Relaxed point defects in SrBi2O4 (C2/m)

Each is one defect in a periodic cell, named by the atoms that it adds and removes. Nearby atoms may have rearranged, and its site needn't be the most stable one. Unless it was free, the lattice is the bulk crystal's, which may come from another functional.

Mn in place of one Bi atom (Bi15MnO32Sr8, atomic moments summing to 3.7 μB), loosely relaxed in r2SCAN+rVV10:
56
Lattice="0.4813 -8.6559 -5.9718 -0.4813 -8.6559 5.9718 -9.1273 -2.164 -6.1495" pbc="T T T"
Sr -3.897 -8.64 -7.62
Bi -7.115 -15.155 -7.264
Bi -7.079 -10.824 -7.27
Bi -7.124 -6.469 -7.268
O -5.059 -10.818 -6.997
O -1.229 -8.891 -6.998
O -5.112 -6.519 -7
O -7.32 -12.985 -6.587
O -7.334 -8.66 -6.61
O -7.184 -4.329 -6.559
O -1.203 -10.823 -5.324
O -7.474 -15.144 -5.109
O -3.548 -12.955 -5.121
O -7.44 -10.823 -5.116
O -3.542 -8.687 -5.124
O -7.493 -6.499 -5.12
O -7.48 -2.156 -5.111
Bi -1.534 -8.658 -4.818
Bi -7.819 -17.315 -4.494
Sr -4.738 -15.155 -4.531
Bi -7.852 -12.984 -4.498
Sr -4.773 -10.819 -4.506
Bi -7.835 -8.658 -4.515
Sr -4.736 -6.484 -4.545
Bi -7.797 -4.322 -4.501
O -5.969 -17.323 -3.598
O -6.03 -12.998 -3.55
O -6.014 -8.633 -3.569
O -5.969 -4.329 -3.555
O -2.929 -2.167 -2.669
O -3.134 -15.171 -2.596
O -3.129 -10.83 -2.591
O -3.13 -6.457 -2.607
Bi -1.311 -15.237 -1.662
Sr -4.404 -12.985 -1.654
Bi -1.276 -10.825 -1.716
Sr -4.371 -8.651 -1.665
Bi -1.309 -6.403 -1.666
Sr -4.381 -4.352 -1.64
Bi -7.594 -10.837 -1.287
Mn -1.859 -2.17 -1.224
O -1.552 -13.035 -1.096
O -1.557 -8.61 -1.103
O -5.583 -10.787 -1.018
O -5.586 -6.504 -1.007
O -1.712 -4.1 -1.026
O -7.85 -8.656 -0.625
O -1.861 -15.199 0.387
O -1.822 -10.821 0.351
O -1.864 -6.442 0.382
O -3.986 -12.985 0.778
O -3.982 -8.654 0.785
Bi -1.98 -12.968 1.063
Bi -1.976 -8.673 1.058
Bi -2.02 -4.331 1.157
Sr -5.157 -10.821 1.451

Mn in place of one Bi atom (Bi15MnO32Sr8, charge -2, atomic moments summing to 4 μB), loosely relaxed in r2SCAN+rVV10:
56
Lattice="0.4813 -8.6559 -5.9718 -0.4813 -8.6559 5.9718 -9.1273 -2.164 -6.1495" pbc="T T T"
Sr -3.965 -8.744 -7.6
Bi -7.184 -15.067 -7.218
Bi -7.184 -6.576 -7.213
O -5.157 -6.533 -6.969
Mn -7.032 -10.822 -6.857
O -5.097 -10.828 -6.939
O -7.521 -12.88 -6.59
O -7.509 -8.763 -6.586
O -7.438 -4.348 -6.594
O -1.224 -10.82 -5.555
O -7.499 -15.14 -5.087
O -3.51 -12.988 -5.133
O -3.526 -8.653 -5.142
O -7.508 -6.504 -5.084
O -7.439 -2.165 -5.11
Bi -1.505 -8.653 -4.891
O -7.457 -10.821 -4.813
Bi -7.845 -17.335 -4.453
Sr -4.755 -15.155 -4.512
Sr -4.756 -10.818 -4.527
Sr -4.741 -6.485 -4.517
Bi -7.866 -12.951 -4.447
Bi -7.863 -8.692 -4.447
Bi -7.83 -4.31 -4.448
O -5.936 -4.372 -3.651
O -5.958 -17.279 -3.646
O -5.986 -13.031 -3.582
O -5.988 -8.609 -3.578
O -3.167 -15.149 -2.568
O -3.118 -10.804 -2.591
O -3.132 -6.49 -2.587
O -3.109 -2.17 -2.64
Bi -1.287 -15.152 -1.719
Sr -4.367 -12.99 -1.68
Bi -1.228 -10.772 -1.726
Sr -4.373 -8.636 -1.665
Bi -1.249 -6.516 -1.716
Bi -1.261 -2.169 -1.711
Sr -4.429 -4.251 -1.623
Bi -7.625 -10.822 -1.295
O -1.644 -17.32 -1.088
O -1.611 -12.979 -1.091
O -1.704 -8.651 -1.086
O -1.636 -4.326 -1.073
O -5.6 -10.819 -1.027
O -5.635 -6.451 -0.994
O -7.931 -8.642 -0.627
O -1.724 -15.145 0.401
O -1.699 -10.813 0.396
O -1.728 -6.495 0.404
O -3.989 -12.974 0.764
O -4.007 -8.664 0.8
Bi -1.974 -12.975 1.054
Bi -1.987 -8.661 1.074
Bi -1.971 -4.338 1.076
Sr -5.24 -10.823 1.443

Mn in place of one Bi atom (Bi15MnO32Sr8, charge -1, atomic moments summing to 4.6 μB), loosely relaxed in r2SCAN+rVV10:
56
Lattice="0.4813 -8.6559 -5.9718 -0.4813 -8.6559 5.9718 -9.1273 -2.164 -6.1495" pbc="T T T"
Sr -3.853 -8.691 -7.654
Bi -7.112 -15.136 -7.259
Bi -7.114 -10.824 -7.257
Bi -7.119 -6.491 -7.269
O -5.106 -10.825 -6.963
O -5.108 -6.522 -6.988
O -7.383 -12.981 -6.577
O -7.359 -8.666 -6.588
O -7.269 -4.335 -6.583
O -1.223 -10.823 -5.358
O -3.5 -12.959 -5.162
O -3.496 -8.686 -5.169
O -7.482 -15.14 -5.104
O -7.468 -10.823 -5.097
O -7.471 -6.498 -5.117
O -7.49 -2.162 -5.114
Bi -1.474 -8.68 -4.86
Bi -7.84 -17.309 -4.495
Sr -4.71 -15.132 -4.524
Bi -7.854 -12.985 -4.477
Sr -4.721 -10.821 -4.506
Bi -7.839 -8.653 -4.489
Sr -4.703 -6.507 -4.534
Bi -7.842 -4.334 -4.502
O -6.002 -17.31 -3.577
O -6.009 -12.996 -3.575
O -5.991 -8.641 -3.587
O -6.005 -4.339 -3.561
O -3.107 -2.164 -2.728
O -3.127 -15.185 -2.579
O -3.126 -6.455 -2.579
O -3.171 -10.82 -2.549
Sr -4.379 -12.993 -1.659
Bi -1.301 -10.82 -1.701
Sr -4.37 -8.644 -1.66
Sr -4.33 -4.297 -1.682
Bi -1.283 -15.2 -1.648
Bi -1.281 -6.443 -1.645
Mn -1.734 -2.168 -1.413
Bi -7.621 -10.833 -1.292
O -1.626 -12.986 -1.059
O -1.627 -8.657 -1.056
O -1.566 -17.378 -1.026
O -5.609 -10.808 -1.04
O -5.588 -6.47 -1
O -1.57 -4.269 -1.026
O -7.821 -8.649 -0.62
O -1.821 -15.133 0.425
O -1.807 -10.821 0.388
O -1.808 -6.509 0.432
O -4.029 -12.993 0.778
O -4.031 -8.644 0.782
Bi -2.022 -12.956 1.104
Bi -2.025 -8.688 1.107
Bi -1.959 -4.31 1.112
Sr -5.214 -10.821 1.434

Mn in place of one Bi atom (Bi15MnO32Sr8, charge +1, atomic moments summing to 2.8 μB), loosely relaxed in r2SCAN+rVV10:
56
Lattice="0.4813 -8.6559 -5.9718 -0.4813 -8.6559 5.9718 -9.1273 -2.164 -6.1495" pbc="T T T"
Sr -4.012 -8.664 -7.566
Bi -6.985 -6.292 -7.527
O -5.077 -6.502 -6.915
O -5.211 -10.827 -6.842
O -7.207 -4.311 -6.667
O -7.263 -12.614 -6.589
O -7.269 -9.036 -6.602
Mn -6.873 -10.82 -6.484
O -1.559 -10.819 -5.536
O -7.705 -6.502 -5.364
O -7.657 -15.128 -5.341
O -7.408 -2.161 -5.218
O -3.648 -12.996 -5.032
O -3.639 -8.649 -5.037
Bi -1.604 -8.652 -4.836
O -7.095 -10.817 -4.731
Bi -7.807 -17.32 -4.579
Bi -7.908 -13.122 -4.577
Bi -7.914 -8.505 -4.594
Bi -7.82 -4.319 -4.591
Sr -4.72 -15.234 -4.525
Sr -4.699 -6.405 -4.514
Sr -4.536 -10.821 -4.386
O -6.004 -4.407 -3.651
O -5.99 -17.242 -3.639
O -6.314 -13.527 -3.26
O -6.321 -8.11 -3.288
O -3.128 -15.175 -2.61
O -2.974 -10.8 -2.57
O -3.076 -6.506 -2.621
O -3.327 -2.153 -2.535
Bi -1.32 -15.199 -1.654
Sr -4.309 -13.031 -1.666
Sr -4.298 -8.608 -1.676
Bi -1.148 -10.823 -1.633
Bi -1.272 -6.44 -1.642
Sr -4.487 -4.318 -1.6
Bi -1.476 -2.173 -1.645
Bi -7.465 -6.676 -1.538
Bi -7.557 -10.816 -1.417
O -5.535 -10.82 -1.258
O -1.611 -13.005 -1.074
O -1.557 -8.641 -1.054
O -1.778 -17.328 -1.022
O -5.54 -6.482 -0.967
O -1.832 -4.322 -1.031
O -7.663 -8.663 -0.681
O -1.884 -15.163 0.419
O -1.833 -6.481 0.439
O -1.643 -10.827 0.455
O -3.983 -12.917 0.77
O -3.971 -8.716 0.758
Bi -1.976 -13.005 1.072
Bi -1.972 -8.65 1.08
Bi -2.09 -4.324 1.127
Sr -5.232 -10.818 1.352

Mn in place of one Bi atom (Bi15MnO32Sr8, charge +3, atomic moments summing to 1 μB), loosely relaxed in r2SCAN+rVV10:
56
Lattice="0.4813 -8.6559 -5.9718 -0.4813 -8.6559 5.9718 -9.1273 -2.164 -6.1495" pbc="T T T"
Sr -3.74 -8.649 -7.633
Bi -6.864 -6.526 -7.589
Bi -7.049 -15.152 -7.203
Bi -6.905 -10.82 -7.235
O -4.89 -10.791 -6.992
O -1.081 -8.952 -6.94
O -7.019 -8.586 -6.673
O -6.954 -13.013 -6.449
O -7.272 -6.108 -5.469
O -1.444 -10.825 -5.433
O -7.387 -2.6 -5.358
O -3.488 -8.589 -5.164
O -7.672 -15.256 -5.106
O -7.334 -10.732 -5.066
O -3.707 -12.947 -4.827
Bi -1.502 -8.618 -4.796
Bi -7.717 -8.549 -4.663
Bi -7.862 -17.393 -4.564
Sr -4.634 -6.41 -4.616
Bi -7.931 -12.962 -4.531
Sr -4.666 -10.635 -4.493
Sr -4.741 -15.249 -4.389
Bi -7.823 -4.416 -4.292
O -5.998 -8.473 -3.566
O -6.088 -17.364 -3.53
O -5.987 -4.347 -3.408
O -6.433 -13.246 -3.113
O -2.894 -15.203 -2.687
O -2.989 -10.722 -2.615
O -3.127 -6.421 -2.599
O -2.632 -2.152 -2.401
Sr -4.209 -12.942 -1.777
Bi -1.153 -15.141 -1.624
Bi -1.202 -10.708 -1.62
Sr -4.333 -8.611 -1.591
Bi -1.36 -6.365 -1.589
O 0.051 -2.324 -1.593
Bi -7.528 -10.812 -1.464
Sr -4.451 -4.446 -1.425
O -5.375 -15.133 -1.179
Mn -1.504 -2.204 -1.178
O -1.496 -12.992 -1.083
O -5.535 -10.86 -1.131
O -1.591 -8.543 -1.007
O -1.837 -4.084 -0.905
O -5.56 -6.598 -0.82
O -7.705 -8.801 -0.645
O -1.795 -15.204 0.396
O -1.771 -10.776 0.443
O -2.139 -6.395 0.398
O -3.958 -12.914 0.718
O -4.018 -8.762 0.953
Bi -1.956 -12.938 1.071
Bi -2.007 -8.601 1.158
Bi -2.155 -4.369 1.279
Sr -5.227 -10.901 1.382

Mn in place of one Bi atom (Bi15MnO32Sr8, charge +4), loosely relaxed in r2SCAN+rVV10:
56
Lattice="0.4813 -8.6559 -5.9718 -0.4813 -8.6559 5.9718 -9.1273 -2.164 -6.1495" pbc="T T T"
Sr -4.055 -8.714 -7.579
Bi -7.079 -6.399 -7.33
Bi -7.128 -15.176 -7.226
Bi -7.27 -10.806 -7.199
O -5.044 -6.578 -7.042
O -5.253 -10.652 -6.882
O -7.862 -8.647 -6.682
O -7.022 -4.324 -6.551
O -7.044 -12.985 -6.486
O -3.581 -8.771 -5.162
O -7.406 -6.495 -5.175
O -7.445 -2.162 -5.164
O -7.448 -15.198 -5.075
O -7.602 -10.777 -5.06
O -3.758 -12.893 -5.04
Bi -7.819 -4.327 -4.552
Bi -7.884 -17.364 -4.488
Bi -7.892 -13.019 -4.491
Bi -7.927 -8.562 -4.475
Sr -4.809 -6.471 -4.536
Sr -4.84 -15.198 -4.444
Sr -4.945 -10.762 -4.384
Bi -1.934 -13.111 -4.25
Bi -1.798 -8.382 -4.345
O -6.021 -17.366 -3.618
O -6.077 -8.598 -3.558
O -6.025 -4.333 -3.554
O -6.193 -12.977 -3.35
O -2.731 -7.024 -2.94
O -2.742 -14.555 -2.816
O -2.826 -11.104 -2.677
O -3.136 -2.368 -2.322
O -0.724 -3.419 -2.121
Sr -4.496 -12.953 -1.572
Sr -4.392 -8.632 -1.557
Mn -1.672 -2.214 -1.603
Bi -1.059 -15.1 -1.518
Bi -1.108 -10.85 -1.534
Bi -1.143 -6.473 -1.46
Bi -7.586 -10.876 -1.352
Sr -4.884 -4.265 -1.405
O -5.562 -10.713 -1.065
O -1.374 -8.554 -0.967
O -1.1 -13.064 -0.873
O -5.571 -6.611 -0.944
O -8.208 -8.663 -0.701
O -1.818 -2.297 -0.001
O -2.038 -15.31 0.33
O -2.131 -6.278 0.38
O -1.859 -10.818 0.475
O -3.953 -12.965 0.846
O -3.956 -8.696 0.999
Bi -1.962 -12.984 1.191
Bi -1.941 -8.619 1.179
Sr -5.302 -10.85 1.4
O -1.541 -9.425 3.955

Mn in place of one Bi atom (Bi15MnO32Sr8, charge +4), loosely relaxed in HSE06:
56
Lattice="0.4813 -8.6559 -5.9718 -0.4813 -8.6559 5.9718 -9.1273 -2.164 -6.1495" pbc="T T T"
Sr -4.131 -8.712 -7.555
Bi -7.111 -6.4 -7.273
Bi -7.157 -15.182 -7.183
Bi -7.302 -10.811 -7.142
O -5.087 -6.571 -7.026
O -5.291 -10.667 -6.882
O -7.85 -8.65 -6.637
O -7.099 -12.996 -6.483
O -7.077 -4.321 -6.543
O -3.549 -8.757 -5.19
O -7.453 -15.206 -5.055
O -3.714 -12.911 -5.092
O -7.414 -6.49 -5.142
O -7.448 -2.162 -5.139
O -7.598 -10.784 -5.026
Bi -7.864 -17.366 -4.467
Sr -4.835 -15.209 -4.465
Bi -7.857 -13.019 -4.463
Bi -7.891 -8.57 -4.457
Sr -4.8 -6.46 -4.544
Bi -7.793 -4.32 -4.529
Sr -4.908 -10.77 -4.408
Bi -1.796 -8.359 -4.351
Bi -1.925 -13.156 -4.271
O -5.995 -17.366 -3.647
O -6.034 -8.603 -3.609
O -5.989 -4.323 -3.586
O -6.122 -12.986 -3.417
O -2.733 -7.03 -2.941
O -2.742 -14.558 -2.826
O -2.864 -11.092 -2.654
O -3.134 -2.361 -2.25
O -0.747 -3.37 -2.125
Sr -4.518 -12.948 -1.582
Bi -1.139 -10.852 -1.573
Sr -4.432 -8.637 -1.571
Mn -1.672 -2.2 -1.585
Bi -1.071 -15.086 -1.521
Bi -1.142 -6.496 -1.47
Sr -4.935 -4.269 -1.405
Bi -7.611 -10.867 -1.307
O -5.598 -10.712 -1.051
O -1.38 -8.559 -0.984
O -5.607 -6.613 -0.951
O -1.118 -13.057 -0.906
O -8.205 -8.665 -0.66
O -1.771 -2.294 -0.008
O -1.994 -15.306 0.337
O -1.812 -10.817 0.45
O -2.077 -6.28 0.377
O -3.921 -12.946 0.815
O -3.932 -8.708 0.949
Bi -1.945 -12.963 1.149
Bi -1.934 -8.639 1.14
Sr -5.289 -10.843 1.387
O -1.566 -9.437 3.974

Mn in place of one Bi atom (Bi15MnO32Sr8, charge +3, atomic moments summing to 1 μB), loosely relaxed in HSE06:
56
Lattice="0.4813 -8.6559 -5.9718 -0.4813 -8.6559 5.9718 -9.1273 -2.164 -6.1495" pbc="T T T"
Sr -3.755 -8.646 -7.614
Bi -6.87 -6.55 -7.532
Bi -7.076 -15.152 -7.161
Bi -6.919 -10.822 -7.2
O -4.915 -6.493 -7.114
O -4.92 -10.789 -6.973
O -1.094 -8.949 -6.952
O -7.054 -8.581 -6.659
O -7.002 -13.012 -6.454
O -1.462 -10.825 -5.439
O -7.288 -6.092 -5.445
O -7.398 -2.617 -5.333
O -3.46 -8.577 -5.163
O -7.672 -15.261 -5.083
O -7.326 -10.727 -5.055
O -3.68 -12.956 -4.854
Bi -1.478 -8.596 -4.841
Bi -7.694 -8.561 -4.637
Sr -4.606 -6.404 -4.6
Bi -7.842 -17.382 -4.531
Bi -7.9 -12.964 -4.507
Sr -4.632 -10.631 -4.497
Sr -4.717 -15.256 -4.394
Bi -7.779 -4.412 -4.25
O -6.055 -17.376 -3.557
O -5.97 -8.477 -3.591
O -5.94 -4.339 -3.426
O -6.39 -13.249 -3.147
O -2.937 -15.201 -2.654
O -3.036 -10.722 -2.584
O -3.158 -6.42 -2.564
O -2.659 -2.156 -2.364
Sr -4.237 -12.943 -1.774
Bi -1.18 -15.14 -1.661
Bi -1.229 -10.706 -1.67
Sr -4.35 -8.602 -1.593
Bi -1.378 -6.367 -1.613
O -0.008 -2.326 -1.612
Bi -7.537 -10.795 -1.413
Sr -4.472 -4.45 -1.42
Mn -1.543 -2.204 -1.162
O -1.491 -12.993 -1.127
O -5.561 -10.841 -1.102
O -1.585 -8.543 -1.047
O -1.856 -4.09 -0.906
O -5.594 -6.596 -0.81
O -7.746 -8.805 -0.618
O -1.748 -15.196 0.368
O -1.736 -10.776 0.392
O -2.076 -6.402 0.389
O -3.928 -12.91 0.702
O -3.978 -8.765 0.923
Bi -1.929 -12.929 1.007
Bi -1.976 -8.617 1.101
Bi -2.142 -4.383 1.245
Sr -5.196 -10.895 1.371

Mn in place of one Bi atom (Bi15MnO32Sr8, charge +2, atomic moments summing to 1.9 μB), loosely relaxed in HSE06:
56
Lattice="0.4813 -8.6559 -5.9718 -0.4813 -8.6559 5.9718 -9.1273 -2.164 -6.1495" pbc="T T T"
Sr -4.081 -8.462 -7.582
Bi -6.956 -10.852 -7.313
Bi -7.247 -6.523 -7.314
Bi -7.135 -15.134 -7.23
O -4.924 -10.825 -7.175
O -5.251 -6.299 -6.987
O -8.515 -4.334 -6.981
O -7.145 -12.98 -6.587
O -7.12 -8.606 -6.637
O -1.556 -10.82 -5.53
O -3.449 -13.051 -5.218
O -7.257 -10.773 -5.174
O -3.485 -8.57 -5.24
O -7.498 -6.33 -5.207
O -7.541 -2.356 -5.168
O -7.559 -15.161 -5.111
Bi -1.504 -8.58 -4.855
Sr -4.563 -10.83 -4.622
Bi -7.7 -8.68 -4.573
Bi -7.881 -17.271 -4.51
Sr -4.678 -15.165 -4.518
Bi -7.72 -12.926 -4.516
Sr -4.717 -6.441 -4.54
Bi -7.984 -4.361 -4.391
O -6.055 -17.324 -3.62
O -5.896 -13.006 -3.647
O -5.922 -8.58 -3.622
O -6.149 -4.342 -3.514
O -3.153 -15.242 -2.508
O -3.185 -10.799 -2.541
O -3.123 -6.423 -2.536
Bi -1.331 -10.82 -1.703
Bi -1.314 -15.143 -1.644
Sr -4.4 -12.933 -1.634
Sr -4.439 -8.721 -1.605
Bi -1.304 -6.519 -1.635
Sr -4.451 -4.482 -1.613
Bi -7.794 -10.772 -1.31
O -1.664 -13.003 -1.07
O -1.642 -8.645 -1.064
O -5.786 -10.919 -0.991
O -5.627 -6.573 -0.966
Mn -1.137 -2.167 -1.041
O -1.243 -17.524 -0.876
O -1.254 -4.121 -0.883
O -7.894 -8.703 -0.612
O -1.831 -15.173 0.404
O -1.731 -10.824 0.386
O -1.851 -6.472 0.407
O -4.002 -12.869 0.919
O -3.988 -8.793 0.892
Bi -1.983 -12.917 1.105
Bi -1.98 -8.734 1.105
Bi -1.947 -4.409 1.119
Sr -5.392 -10.835 1.406
O -2.319 -10.827 3.456

Mn in place of one Bi atom (Bi15MnO32Sr8, charge +1, atomic moments summing to 2.9 μB), loosely relaxed in HSE06:
56
Lattice="0.4813 -8.6559 -5.9718 -0.4813 -8.6559 5.9718 -9.1273 -2.164 -6.1495" pbc="T T T"
Sr -3.996 -8.578 -7.595
Bi -7.162 -15.159 -7.194
Bi -7.09 -10.825 -7.223
Bi -7.177 -6.471 -7.215
O -5.07 -10.82 -7.013
O -5.168 -6.44 -6.985
O -7.314 -8.658 -6.575
O -7.446 -4.323 -6.577
O -7.276 -12.987 -6.548
O -1.77 -10.815 -5.485
O -3.483 -13.095 -5.178
O -3.476 -8.537 -5.181
O -7.489 -15.151 -5.065
O -7.407 -10.817 -5.095
O -7.459 -6.488 -5.078
O -7.472 -2.167 -5.073
Bi -1.497 -8.608 -4.894
Sr -4.636 -10.816 -4.555
Bi -7.798 -17.32 -4.457
Sr -4.722 -15.19 -4.519
Bi -7.761 -12.965 -4.461
Bi -7.752 -8.664 -4.479
Sr -4.719 -6.447 -4.536
Bi -7.801 -4.324 -4.478
O -5.932 -17.328 -3.634
O -5.915 -12.977 -3.617
O -5.903 -8.662 -3.639
O -5.948 -4.313 -3.632
O -3.133 -10.818 -2.553
O -3.123 -15.225 -2.543
O -3.144 -6.431 -2.529
O -2.95 -2.142 -2.434
Bi -1.273 -15.201 -1.72
Sr -4.406 -12.969 -1.654
Bi -1.269 -10.822 -1.748
Sr -4.413 -8.672 -1.651
Bi -1.288 -6.45 -1.72
Sr -4.482 -4.406 -1.617
Bi -7.642 -10.828 -1.239
Mn -1.809 -2.157 -1.202
O -1.546 -13.037 -1.146
O -1.54 -8.601 -1.145
O -5.634 -10.83 -0.969
O -5.639 -6.541 -0.992
O -1.505 -4.017 -1.041
O -7.885 -8.663 -0.582
O -1.731 -15.213 0.344
O -1.716 -10.817 0.335
O -1.735 -6.422 0.343
O -3.906 -12.944 0.799
O -3.903 -8.698 0.792
Bi -1.903 -12.969 0.995
Bi -1.904 -8.666 0.995
Bi -1.982 -4.371 1.072
Sr -5.194 -10.819 1.438
O -1.958 -8.96 4.941

Mn in place of one Bi atom (Bi15MnO32Sr8, atomic moments summing to 3.8 μB), relaxed in HSE06:
56
Lattice="0.4813 -8.6559 -5.9718 -0.4813 -8.6559 5.9718 -9.1273 -2.164 -6.1495" pbc="T T T"
Sr -3.93 -8.635 -7.619
Bi -7.146 -15.157 -7.209
Bi -7.107 -10.825 -7.215
Bi -7.155 -6.473 -7.21
O -5.1 -10.82 -6.976
O -5.154 -6.514 -6.974
O -7.361 -12.988 -6.558
O -7.374 -8.665 -6.576
O -7.261 -4.332 -6.535
O -1.147 -10.82 -5.322
O -3.5 -8.69 -5.152
O -7.486 -15.147 -5.076
O -3.505 -12.947 -5.149
O -7.448 -10.826 -5.083
O -7.503 -6.501 -5.084
O -7.495 -2.161 -5.076
Bi -1.502 -8.66 -4.87
Bi -7.796 -17.317 -4.464
Sr -4.706 -15.152 -4.535
Bi -7.825 -12.986 -4.472
Sr -4.739 -10.818 -4.508
Bi -7.812 -8.659 -4.485
Sr -4.705 -6.486 -4.545
Bi -7.781 -4.325 -4.465
O -5.937 -17.322 -3.634
O -5.993 -12.998 -3.589
O -5.979 -8.636 -3.605
O -5.93 -4.328 -3.6
O -3.164 -15.171 -2.564
O -3.164 -10.827 -2.551
O -3.162 -6.463 -2.573
O -2.966 -2.163 -2.647
Bi -1.331 -15.229 -1.694
Sr -4.429 -12.986 -1.657
Bi -1.299 -10.823 -1.749
Sr -4.409 -8.653 -1.661
Bi -1.332 -6.41 -1.696
Sr -4.409 -4.355 -1.643
Bi -7.627 -10.836 -1.232
Mn -1.876 -2.165 -1.234
O -1.708 -17.536 -1.054
O -1.542 -13.03 -1.133
O -1.552 -8.61 -1.137
O -1.71 -4.101 -1.055
O -5.628 -10.797 -0.993
O -5.627 -6.503 -0.986
O -7.885 -8.658 -0.59
O -1.772 -10.819 0.324
O -1.81 -15.196 0.355
O -1.816 -6.439 0.352
O -3.945 -12.984 0.75
O -3.943 -8.654 0.759
Bi -1.95 -12.97 1.003
Bi -1.948 -8.669 1
Bi -1.989 -4.323 1.103
Sr -5.128 -10.821 1.446

Mn in place of one Bi atom (Bi15MnO32Sr8, charge -1, atomic moments summing to 4.6 μB), relaxed in HSE06:
56
Lattice="0.4813 -8.6559 -5.9718 -0.4813 -8.6559 5.9718 -9.1273 -2.164 -6.1495" pbc="T T T"
Sr -3.876 -8.695 -7.656
Bi -7.151 -15.138 -7.204
Bi -7.146 -10.825 -7.198
Bi -7.153 -6.494 -7.215
O -5.153 -6.521 -6.972
O -5.149 -10.826 -6.947
O -7.396 -8.669 -6.554
O -7.319 -4.339 -6.556
O -7.414 -12.984 -6.541
O -1.205 -10.82 -5.35
O -3.453 -12.96 -5.187
O -3.451 -8.683 -5.195
O -7.499 -15.141 -5.071
O -7.48 -10.827 -5.061
O -7.489 -6.504 -5.083
O -7.508 -2.166 -5.08
Bi -1.44 -8.681 -4.909
Bi -7.819 -17.31 -4.47
Sr -4.677 -15.133 -4.536
Sr -4.679 -10.819 -4.522
Bi -7.811 -8.657 -4.462
Sr -4.675 -6.506 -4.547
Bi -7.816 -4.338 -4.475
Bi -7.825 -12.985 -4.449
O -5.975 -17.307 -3.612
O -5.966 -12.998 -3.62
O -5.953 -8.643 -3.629
O -5.972 -4.341 -3.598
O -3.158 -2.161 -2.696
O -3.156 -15.187 -2.547
O -3.199 -10.821 -2.517
O -3.159 -6.454 -2.546
Bi -1.307 -15.195 -1.671
Sr -4.41 -12.994 -1.654
Bi -1.326 -10.819 -1.723
Sr -4.405 -8.647 -1.655
Bi -1.308 -6.444 -1.672
Sr -4.353 -4.29 -1.685
Mn -1.739 -2.164 -1.427
Bi -7.659 -10.835 -1.24
O -1.624 -12.98 -1.094
O -1.626 -8.656 -1.093
O -1.539 -4.279 -1.051
O -1.531 -17.359 -1.049
O -5.659 -10.815 -1.025
O -5.637 -6.472 -0.984
O -7.859 -8.651 -0.587
O -1.774 -15.123 0.397
O -1.765 -10.818 0.365
O -1.765 -6.512 0.4
O -3.991 -12.993 0.757
O -3.991 -8.643 0.761
Bi -1.996 -12.956 1.049
Bi -1.996 -8.68 1.049
Bi -1.922 -4.304 1.062
Sr -5.189 -10.823 1.432

Mn in place of one Bi atom (Bi15MnO32Sr8, charge -2, atomic moments summing to 2.5 μB), loosely relaxed in HSE06:
56
Lattice="0.4813 -8.6559 -5.9718 -0.4813 -8.6559 5.9718 -9.1273 -2.164 -6.1495" pbc="T T T"
Sr -3.899 -8.69 -7.618
Bi -7.175 -15.162 -7.196
Bi -7.174 -10.808 -7.2
Bi -7.184 -6.451 -7.181
O -5.155 -10.811 -6.959
O -5.164 -6.573 -6.984
O -7.47 -12.986 -6.575
O -7.484 -8.655 -6.547
O -7.059 -4.333 -6.44
O -0.876 -10.824 -5.409
O -7.496 -15.152 -5.054
O -3.515 -12.927 -5.125
O -7.476 -10.822 -5.051
O -3.494 -8.718 -5.137
O -7.501 -2.163 -5.051
O -7.514 -6.498 -5.046
Bi -1.469 -8.7 -4.92
Sr -4.734 -15.142 -4.524
Sr -4.789 -10.816 -4.502
Sr -4.712 -6.496 -4.549
Bi -7.805 -17.326 -4.417
Bi -7.879 -12.992 -4.44
Bi -7.849 -8.652 -4.42
Bi -7.761 -4.323 -4.405
O -5.905 -17.336 -3.651
O -6.015 -13.001 -3.58
O -5.963 -8.627 -3.615
O -5.876 -4.329 -3.573
O -3.014 -2.167 -2.693
O -3.166 -10.837 -2.575
O -3.189 -6.457 -2.559
O -3.198 -15.157 -2.545
Bi -1.285 -10.825 -1.781
Bi -1.328 -15.239 -1.725
Sr -4.454 -12.999 -1.653
Sr -4.39 -8.631 -1.666
Bi -1.325 -6.392 -1.723
Sr -4.38 -4.308 -1.627
Mn -1.818 -2.169 -1.325
O -1.533 -13.029 -1.157
Bi -7.644 -10.859 -1.212
O -1.57 -8.609 -1.169
O -1.77 -17.513 -1.102
O -1.776 -4.131 -1.093
O -5.622 -10.757 -1.019
O -5.641 -6.493 -0.975
O -7.947 -8.668 -0.575
O -1.771 -10.82 0.301
O -1.74 -15.209 0.358
O -1.744 -6.427 0.361
O -3.931 -13.008 0.731
O -3.93 -8.622 0.756
Bi -1.924 -12.963 0.999
Bi -1.924 -8.674 0.997
Bi -1.969 -4.284 1.062
Sr -5.121 -10.823 1.435
